Relaxed structures: Pn-3m SiC2N4(100) on Fm-3m KBr(100)

1 cell of SiC2N4(100) on 2 of KBr(100), with [001] along [001]; the film is strained by −1.4% and −1.4% in the plane and −1.1% along its normal. The learned potential PET-MAD placed the film on the substrate, for up to three pairs of terminations. DFT then relaxed up to 6 Å on each side of the interface, with the rest of the substrate held and the rest of the film rigid, and the same atoms of each slab alone.

The interface (12 Br, 12 C, 12 K, 24 N and 6 Si atoms), relaxed in r2SCAN+rVV10:
66
Lattice="4.6282 4.6282 0 -4.6282 4.6282 0 0 0 50.4" pbc="T T F"
K -2.313 2.314 7.098
Br 0 4.626 7.081
K -2.313 6.942 7.098
Br 0 9.254 7.081
Br 2.309 2.313 10.362
K -4.617 4.636 10.352
K 0.012 4.636 10.352
Br 2.309 6.941 10.362
Br 0 0 13.633
K -2.314 2.314 13.633
K 2.314 2.314 13.633
Br 0 4.628 13.633
K 0 0 16.905
Br -2.314 2.314 16.905
Br 2.314 2.314 16.905
K 0 4.628 16.905
K -2.281 6.952 20.112
Br -0.013 0.059 20.189
Br -0.014 4.588 20.212
K 2.257 6.949 20.203
K -0.057 4.491 23.449
Br 1.993 7.012 23.359
Br -1.942 7.262 24.436
K 0.258 0.321 24.874
N -0.302 2.849 25.84
C -0.947 3.79 26.134
N -1.707 4.779 26.419
Si -1.462 6.406 26.541
N 0.086 7.059 26.774
C 1.075 6.843 27.452
N 2.12 2.464 27.679
N 2.088 6.67 28.062
C 1.094 2.065 28.195
N 0.125 1.655 28.78
Si -1.448 1.917 29.338
N -1.42 3.329 30.246
N 2.669 5.238 30.269
C -1.715 4.261 30.951
C 2.942 4.286 30.954
N 3.219 3.337 31.646
N -2.01 5.211 31.642
Si -1.693 6.588 32.591
N 1.565 2.267 33.543
N -0.32 6.304 33.532
C 0.609 1.977 34.219
C 0.618 6.598 34.237
N -0.344 1.688 34.908
N 1.573 6.887 34.92
Si -1.694 1.966 35.873
N -1.42 3.329 36.815
N 2.669 5.238 36.838
C -1.715 4.261 37.519
C 2.942 4.286 37.523
N 3.219 3.337 38.215
N -2.01 5.211 38.21
Si -1.7 6.584 39.118
N 1.572 2.257 40.091
N -0.338 6.312 40.085
C 0.746 6.036 40.489
C 0.731 1.762 40.786
N 1.893 5.816 40.824
N -0.107 1.299 41.527
Si 3.076 5.137 41.733
N 2.938 3.791 42.619
C -0.606 7.775 42.98
N 0.336 7.141 43.275

The strained slab of Pn-3m SiC2N4(100) alone (12 C, 24 N and 6 Si atoms), relaxed in r2SCAN+rVV10:
42
Lattice="4.6282 4.6282 0 -4.6282 4.6282 0 0 0 30.72" pbc="T T F"
N 1.529 3.254 6.764
C 0.455 3.718 6.829
N -0.773 4.121 6.928
Si -1.473 5.327 7.717
N -3.078 5.181 8.068
C 0.666 1.165 8.633
N -0.656 6.51 8.58
C 0.534 6.641 8.826
N 1.682 6.853 9.084
N -0.232 1.711 9.199
Si -1.626 1.957 10.098
N -1.406 3.336 11.038
N 2.683 5.245 11.061
C -1.701 4.268 11.743
C 2.957 4.293 11.746
N 3.233 3.344 12.438
N -1.995 5.218 12.434
Si -1.679 6.595 13.383
N 1.579 2.275 14.335
N -0.305 6.312 14.324
C 0.624 1.984 15.011
C 0.632 6.605 15.029
N -0.33 1.695 15.7
N 1.587 6.894 15.712
Si -1.679 1.973 16.665
N -1.406 3.336 17.607
N 2.683 5.245 17.63
C -1.701 4.268 18.311
C 2.957 4.293 18.315
N 3.233 3.344 19.007
N -1.995 5.218 19.002
Si -1.685 6.591 19.91
N 1.586 2.265 20.883
N -0.323 6.319 20.877
C 0.76 6.043 21.281
C 0.746 1.769 21.578
N 1.907 5.823 21.616
N -0.092 1.306 22.319
Si 3.091 5.144 22.525
N 2.952 3.798 23.41
C -0.592 7.782 23.772
N 0.35 7.148 24.066
